Relaxed structures: amorphous Sb39Sn6Te29Se26

A learned potential made each cell by melting and quenching, and DFT then relaxed it at 0 K.

A cell of the glass, with its volume free (Sb38Se25Sn6Te28), relaxed in r2SCAN+rVV10:
97
Lattice="14.6282 0 0 0 14.6282 0 0 0 14.6282" pbc="T T T"
Te 12.427 6.984 0.051
Sb 13.101 14.586 0.068
Te 10.181 3.869 0.172
Sb 5.757 10.076 0.178
Sn 5.295 13.834 0.222
Se 8.799 8.648 0.275
Se 2.749 2.272 0.618
Sb 10.819 10.344 0.629
Sb 9.394 12.872 0.565
Te 7.288 1.354 0.913
Te 5.884 5.311 1.273
Se 4.531 8.391 1.845
Te 13.368 2.823 1.871
Se 1.813 13.697 1.893
Se 6.243 11.957 2.206
Sb 0.119 11.699 2.274
Te 12.216 13.249 2.452
Sb 8.035 3.884 2.571
Te 1.327 5.977 2.719
Sb 13.11 6.004 2.759
Sb 7.991 8.392 2.847
Sb 2.843 9.974 2.921
Sb 2.965 3.32 3.068
Se 4.694 0.983 3.336
Te 9.633 10.657 3.441
Te 13.413 8.828 3.463
Te 9.62 6.25 3.734
Sb 0.562 1.893 3.967
Sb 8.533 0.052 4.081
Se 10.055 2.119 4.209
Sb 2.839 13.908 4.307
Sb 4.74 11.588 4.376
Se 6.656 3.699 4.981
Te 0.591 11.722 5.078
Sb 2.055 8.327 5.196
Te 4.39 6.664 5.272
Sb 13.874 4.069 5.396
Sb 11.558 9.584 5.448
Sb 6.247 1.189 5.663
Sb 12.418 12.442 5.68
Te 7.025 9.584 5.819
Sn 3.171 4.091 6.095
Se 9.552 13.237 6.143
Sn 9.168 3.73 6.26
Se 12.422 2.443 6.847
Se 3.146 10.185 6.858
Sb 9.103 7.979 6.993
Te 1.538 1.016 7.095
Se 0.872 5.179 7.174
Te 13.769 8.56 7.454
Sb 4.952 8.427 7.659
Se 8.119 1.806 7.878
Se 11.482 5.902 8.161
Sn 7.738 11.804 8.157
Sb 10.127 0.191 8.276
Te 4.884 3.588 8.283
Se 12.76 12.515 8.258
Sb 0.279 10.975 8.381
Se 5.1 14.011 8.372
Se 9.712 9.86 8.72
Sb 13.854 1.567 8.813
Te 7.265 6.587 8.79
Sb 3.421 1.123 9.333
Sb 0.9 3.816 9.501
Se 2.9 7.133 9.456
Se 5.824 10.282 9.739
Sb 9.699 4.687 9.782
Sb 12.326 7.71 9.853
Se 9.113 13.345 10.074
Te 1.939 13.309 10.472
Sb 4.64 5.564 10.573
Sb 7.752 8.714 10.72
Sn 4.918 12.867 10.842
Te 11.275 2.497 10.921
Te 14.423 5.985 11.02
Te 14.625 9.977 11.102
Se 10.083 6.564 11.569
Te 7.158 3.728 11.725
Sb 12.573 12.129 11.669
Sb 3.097 9.129 11.783
Se 4.605 0.744 12.28
Te 0.181 1.771 12.311
Te 10.82 10.075 12.303
Se 3.139 4.401 12.358
Te 5.618 7.722 12.621
Sb 12.436 4.625 12.823
Sb 2.216 14.467 13.037
Sb 8.936 1.915 13.114
Te 7.387 12.484 13.211
Se 10.909 14.058 13.319
Sn 8.109 5.867 13.638
Se 14.308 12.5 13.643
Te 1.876 7.425 13.771
Sb 4.962 3.204 13.921
Te 3.354 11.295 13.852
Sb 14.295 9.003 14.167
Sb 0.341 3.82 14.305

A cell of the glass, with its volume free (Sb40Se27Sn6Te30), relaxed in r2SCAN+rVV10:
103
Lattice="15.005 0 0 0 15.005 0 0 0 15.005" pbc="T T T"
Te 2.05 3.096 0.13
Sb 6.338 4.597 0.287
Te 3.569 14.219 0.621
Se 10.692 7.979 0.919
Se 5.17 10.543 0.898
Sb 6.34 13.099 0.911
Se 7.661 0.677 1.081
Sn 8.182 9.138 1.104
Sb 4.246 1.889 1.405
Te 14.251 6.167 1.54
Se 8.638 4.645 1.568
Sb 11.882 10.686 1.575
Te 14.921 10.749 1.628
Te 13.244 2.378 1.835
Se 9.035 11.565 1.783
Sb 1.99 6.059 2.135
Sn 10.401 0.798 2.39
Se 5.284 5.687 2.389
Te 12.4 13.468 2.388
Sb 0.158 0.339 2.562
Sn 7.394 7.125 3.257
Se 6.074 13.701 3.427
Sb 2.458 1.698 3.773
Se 7.103 2.313 3.956
Te 2.286 8.322 3.973
Se 1.999 13.239 4.05
Sb 13.774 7.872 4.211
Te 10.758 4.37 4.279
Sb 10.795 7.461 4.297
Se 6.408 9.497 4.296
Sb 4.36 11.959 4.365
Sb 13.999 4.991 4.473
Te 1.856 4.333 4.7
Sn 8.499 11.781 4.709
Se 10.955 10.425 4.774
Sb 7.933 4.382 5.176
Sb 12.68 12.935 5.179
Te 14.274 0.459 5.273
Sb 0.103 11.119 5.414
Te 9.744 14.585 5.514
Sb 6.894 1.022 6.325
Sb 2.054 14.405 6.404
Sb 2.412 7.236 6.599
Se 4.611 13.301 6.573
Te 5.134 6.235 6.67
Se 10.032 7.332 6.781
Sb 6.123 8.925 6.826
Te 4.476 2.589 6.916
Te 14.014 8.891 6.944
Sb 3.353 9.972 7.056
Sb 11.198 4.503 7.327
Se 13.741 5.172 7.294
Se 8.37 3.015 7.409
Sb 11.048 9.921 7.463
Se 0.737 12.448 7.583
Te 8.347 11.337 7.936
Te 11.955 1.725 7.981
Se 12.212 12.404 8.159
Sb 9.838 13.763 8.277
Sb 14.564 2.726 8.678
Sb 7.788 5.928 8.765
Se 7.391 0.127 9.285
Sb 5.814 13.033 9.412
Sb 4.949 1.913 9.64
Se 3.59 14.582 9.652
Te 3.913 10.253 9.822
Te 10.32 5.303 10.204
Te 7.137 8.291 10.183
Te 14.575 0.035 10.256
Sb 12.398 7.316 10.322
Te 2.502 3.31 10.394
Te 1.668 7.13 10.43
Se 10.808 9.368 10.408
Se 6.473 4.519 10.53
Te 14.999 9.376 10.592
Sn 12.517 11.504 10.732
Sb 1.653 11.685 10.767
Sn 12.063 1.534 10.97
Te 13.71 4.001 11.029
Se 10.454 13.053 11.339
Sb 5.393 6.608 11.68
Te 6.341 12.808 12.306
Sb 0.993 1.117 12.527
Sb 3.508 14.469 12.627
Te 5.33 1.612 12.918
Te 8.794 3.305 12.879
Sb 3.425 4.284 12.881
Se 12.78 7.105 12.897
Sb 1.121 6.092 13.004
Te 8.286 9.766 13.272
Sb 5.388 10.307 13.331
Se 2.276 11.441 13.332
Sb 10.273 6.968 13.542
Sb 8.278 0.626 13.594
Sb 9.621 12.33 13.728
Se 6.753 6.798 13.945
Se 11.953 11.297 14.07
Sb 12.971 1.37 14.175
Sb 0.489 9.597 14.198
Te 14.683 14.19 14.213
Se 10.789 0.052 14.74
Te 2.722 7.844 14.654
Sb 10.535 4.333 14.807

A cell of the glass, with its volume free (Sb38Se25Sn6Te28), relaxed in r2SCAN+rVV10:
97
Lattice="14.6789 0 0 0 14.6789 0 0 0 14.6789" pbc="T T T"
Sb 10.471 11.665 0.034
Se 0.121 8.047 0.141
Sb 2.991 7.846 0.269
Sb 14.412 11.631 0.549
Se 5.556 6.738 0.762
Se 2.703 5.254 0.909
Te 11.178 1.586 1.016
Sb 11.114 4.526 1.162
Se 11.053 7.478 1.242
Sb 8.349 7.166 1.272
Se 7.938 10.212 1.414
Se 8.3 4.525 1.718
Sb 14.239 1.921 1.817
Se 13.878 4.678 1.789
Sb 5.314 10.696 1.799
Se 9.56 13.376 1.89
Te 5.304 13.545 1.907
Se 2.33 10.936 2.143
Se 0.256 13.752 2.065
Te 12.629 10.474 2.579
Sb 14.181 8.065 2.69
Sb 5.287 2.089 2.965
Te 2.138 2.247 3.144
Te 8.147 1.577 3.548
Sb 2.35 5.227 3.542
Sb 9.059 11.421 3.502
Sn 2.69 13.404 3.47
Sn 12.533 13.555 3.547
Sb 10.999 7.462 3.866
Se 8.365 7.564 4.027
Te 11.365 4.599 4.148
Se 3.519 7.798 4.139
Sb 5.156 4.748 4.177
Sb 1.591 9.49 4.234
Se 13.133 1.486 4.355
Sn 8.387 4.578 4.425
Sb 6.296 12.205 4.67
Se 4.648 0.979 5.454
Te 10.2 13.783 5.532
Te 14.152 12.273 5.767
Sb 7.191 0.129 5.894
Sn 0.494 0.474 5.89
Te 3.593 11.885 6.045
Te 14.12 7.119 6.157
Sb 4.682 3.347 6.738
Se 7.321 10.55 6.657
Te 1.778 3.332 6.834
Te 10.816 9.898 6.773
Sn 4.731 9.297 6.897
Te 9.504 6.486 7.432
Sb 11.854 12.464 7.388
Se 7.731 2.795 7.524
Sb 1.676 6.552 7.746
Sb 10.891 1.672 7.838
Sb 12.607 5.101 8.193
Te 13.495 0.668 8.42
Te 5.541 6.342 8.352
Te 5.574 13.924 8.436
Sb 12.813 9.096 8.541
Te 2.007 9.221 8.864
Sb 7.341 11.635 9.043
Sb 7.88 4.909 9.125
Se 5.067 10.354 9.516
Sb 1.536 2.753 9.647
Sb 11.168 7.052 9.719
Te 9.706 14.499 9.666
Sb 7.175 1.234 9.806
Se 10.96 3.51 9.758
Te 0.246 5.582 10.003
Te 2.366 14.446 9.965
Se 8.489 8.981 10.117
Se 14.475 11.746 10.446
Te 4.222 3.34 10.489
Sb 11.931 11.162 10.592
Sn 5.959 8.054 10.758
Sb 1.4 9.317 11.643
Sb 12.96 2.701 11.69
Sb 0.146 14.015 11.737
Sb 3.411 11.519 11.904
Se 6.032 14.356 12.113
Sb 3.765 1.147 12.302
Se 2.863 7.182 12.423
Se 8.859 2.542 12.584
Te 11.734 9.182 12.632
Sb 8.867 9.475 12.633
Se 8.973 12.202 12.627
Te 12.235 5.152 12.846
Sb 10.924 0.923 12.938
Te 8.764 6.178 13.042
Sb 5.997 5.656 13.159
Te 0.69 2.266 13.528
Te 5.173 10.122 13.627
Te 2.054 13.196 13.758
Se 12.569 13.057 13.9
Sb 7.419 0.927 14.025
Sb 0.268 5.223 14.127
Te 5.406 2.903 14.478

A cell of the glass, with its volume free (Sb40Se27Sn6Te30), relaxed in r2SCAN+rVV10:
103
Lattice="15.0248 0 0 0 15.0248 0 0 0 15.0248" pbc="T T T"
Te 8.592 6.302 0.159
Sb 5.074 8.172 0.155
Sb 0.223 12.682 0.186
Se 6.002 0.923 0.348
Te 2.627 9.64 0.38
Te 6.244 11.273 0.901
Se 0.644 6.485 0.97
Sb 10.768 0.539 1.104
Sb 13.097 5.245 1.146
Te 12.653 11.742 1.228
Sb 4.713 4.234 1.318
Sb 9.793 8.634 1.386
Se 2.195 3.435 1.7
Sn 14.587 8.968 1.659
Sn 8.232 3.389 1.869
Sb 7.058 14.099 2.06
Se 10.97 3.613 2.171
Te 14.91 0.364 2.325
Sb 3.944 11.775 2.542
Te 12.073 7.725 2.817
Te 4.563 6.564 2.899
Se 8.974 0.868 3.02
Sb 1.558 5.947 3.382
Se 8.133 8.247 3.396
Sb 2.307 1.472 3.516
Te 14.171 4.002 3.458
Sb 9.922 11.214 3.588
Sb 12.03 13.224 3.613
Te 4.823 14.245 3.801
Se 0.904 12.093 4.02
Se 0.539 8.33 4.15
Se 4.984 2.877 4.353
Se 7.939 12.537 4.468
Sb 11.539 4.483 4.621
Te 4.578 9.897 4.555
Sb 13.597 11.056 4.72
Te 8.422 4.347 4.888
Sb 9.766 7.672 5.333
Se 11.806 2.066 5.599
Sb 5.711 5.035 5.734
Sn 1.937 10.235 5.744
Te 1.129 2.567 5.832
Se 10.604 10.129 5.848
Sb 9.259 1.597 6.191
Sb 5.547 1.371 6.459
Sb 14.998 14.144 6.477
Sb 6.921 10.683 6.643
Sb 14.857 6.121 6.806
Te 10.352 13.898 6.845
Te 2.646 6.794 6.888
Se 2.468 13.779 7.005
Te 7.587 7.649 7.151
Se 14.116 11.766 7.207
Se 5.98 13.199 7.262
Se 11.371 5.486 7.807
Sn 2.887 1.3 7.876
Se 5.787 3.554 7.937
Se 14.196 8.166 8.244
Sb 12.182 3.045 8.625
Sb 8.847 5.143 8.563
Te 4.971 9.75 8.673
Te 0.074 4.104 8.796
Sb 1.697 8.667 8.835
Se 8.854 11.109 8.764
Te 9.324 2.208 9.01
Sb 12.093 13.178 9.014
Sn 8.218 13.755 9.046
Te 14.141 0.091 9.092
Sb 4.44 12.497 9.242
Sb 3.54 4.881 9.894
Se 5.675 6.36 9.887
Sb 7.413 9.997 10.728
Te 4.547 0.495 10.876
Sb 13.805 5.601 10.89
Sb 9.24 6.793 10.934
Sn 11.677 8.925 10.969
Se 12.124 3.565 11.224
Te 1.983 7.007 11.212
Te 10.518 14.422 11.152
Se 13.32 11.204 11.36
Te 2.042 11.494 11.35
Te 6.413 12.576 11.493
Se 1.247 2.506 11.73
Sb 1.91 14.49 11.802
Te 7.048 3.329 11.933
Sb 4.065 3.05 12.193
Sb 6.756 6.153 12.285
Se 5.148 9.102 12.656
Te 9.608 10.17 12.724
Sb 0.444 4.626 13.036
Sb 11.403 12.441 13.009
Sb 10.579 5.47 13.136
Sb 0.109 10.43 13.169
Te 12.596 7.501 13.414
Sb 7.743 0.703 13.51
Te 13.961 14.516 13.468
Sb 4.276 11.415 13.591
Te 3.877 5.724 14.084
Se 2.726 14.231 14.227
Se 9.667 2.259 14.432
Se 13.638 3.194 14.389
Sb 0.67 1.372 14.81
Te 9.253 13.437 14.941

A cell of the glass, with its volume free (Sb38Se25Sn6Te28), relaxed in r2SCAN+rVV10:
97
Lattice="14.7014 0 0 0 14.7014 0 0 0 14.7014" pbc="T T T"
Se 5.172 10.026 0.049
Sb 6.372 12.372 0.17
Se 8.593 7.366 0.448
Sb 7.471 3.768 0.452
Sb 13.026 11.992 0.563
Sb 13.566 4.145 1.139
Sb 10.994 7.091 1.319
Se 4.428 7.027 1.665
Te 0.087 14.696 1.866
Sn 3.788 4.317 2.08
Sb 5.488 0.812 2.366
Se 14.462 6.318 2.366
Se 3.9 12.842 2.383
Te 9.326 0.735 2.518
Te 10.846 4.511 2.579
Sb 2.967 9.296 2.742
Se 6.388 3.38 2.829
Se 11.885 11.514 2.876
Te 7.474 11.837 3.166
Se 3.298 1.659 3.547
Sb 11.654 1.627 3.816
Sb 2.049 13.948 3.825
Te 10.868 8.08 4.062
Sb 13.656 9.789 4.118
Se 1.253 11.097 4.067
Sb 4.868 11.068 4.224
Sb 7.389 14.49 4.424
Sb 13.148 5.566 4.534
Te 6.76 8.347 4.631
Te 0.105 3.166 4.772
Sb 12.716 13.9 5.058
Sn 2.71 7.755 5.176
Sb 9.367 6.034 5.383
Te 4.247 5.478 5.826
Sb 8.773 10.026 5.754
Te 7.925 2.819 5.88
Se 10.291 13.76 6.027
Te 4.565 14.008 6.114
Te 0.152 7.373 6.192
Se 12.696 10.818 6.34
Sb 10.528 1.928 6.528
Sb 3.403 1.879 6.714
Sb 13.777 1.421 6.806
Se 11.192 4.692 6.811
Se 1.378 0.254 7.072
Sb 5.832 7.416 7.217
Te 3.735 9.442 7.256
Te 9.323 7.859 7.616
Sn 0.606 11.637 7.577
Te 7.257 11.275 7.816
Sb 12.683 8.73 8.182
Sb 7.241 4.002 8.347
Se 7.763 0.107 8.44
Se 1.399 4.406 8.474
Sn 9.669 12.825 8.599
Se 13.61 13.428 8.886
Sb 5.133 13.561 8.895
Sb 13.598 3.76 8.953
Sb 9.753 5.007 9.439
Te 4.241 1.575 9.467
Sb 2.194 7.73 9.507
Se 0.026 9.771 9.554
Se 2.648 12.364 9.629
Se 10.92 9.991 9.694
Te 4.492 5.893 10.026
Sb 1.023 14.334 10.156
Sb 7.77 1.891 10.305
Te 12.849 6.356 10.27
Sb 10.674 2.422 10.434
Sb 1.836 3.972 11.062
Te 3.941 9.446 11.127
Se 14.237 2.659 11.216
Se 7.631 8.729 11.202
Sb 12.606 11.417 11.192
Te 0.529 6.513 11.72
Sb 8.507 11.419 11.808
Te 10.711 13.632 11.767
Te 7.981 5.074 11.887
Te 6.11 12.916 11.963
Sb 5.724 7.271 12.221
Sn 9.65 7.468 12.627
Sn 5.032 1.759 12.738
Te 0.257 13.031 12.668
Sb 10.533 3.208 13.341
Te 11.938 9.906 13.544
Sb 3.063 10.924 13.451
Se 12.361 5.148 13.685
Sb 1.173 0.688 14.032
Te 7.564 1.13 14.076
Se 5.013 4.121 14.235
Sb 2.976 6.901 14.218
Se 3.641 0.019 14.284
Te 12.372 1.336 14.442
Se 8.687 11.245 14.423
Te 1.548 4.367 14.468
Te 1.129 9.095 14.494
Sb 10.705 13.717 14.641
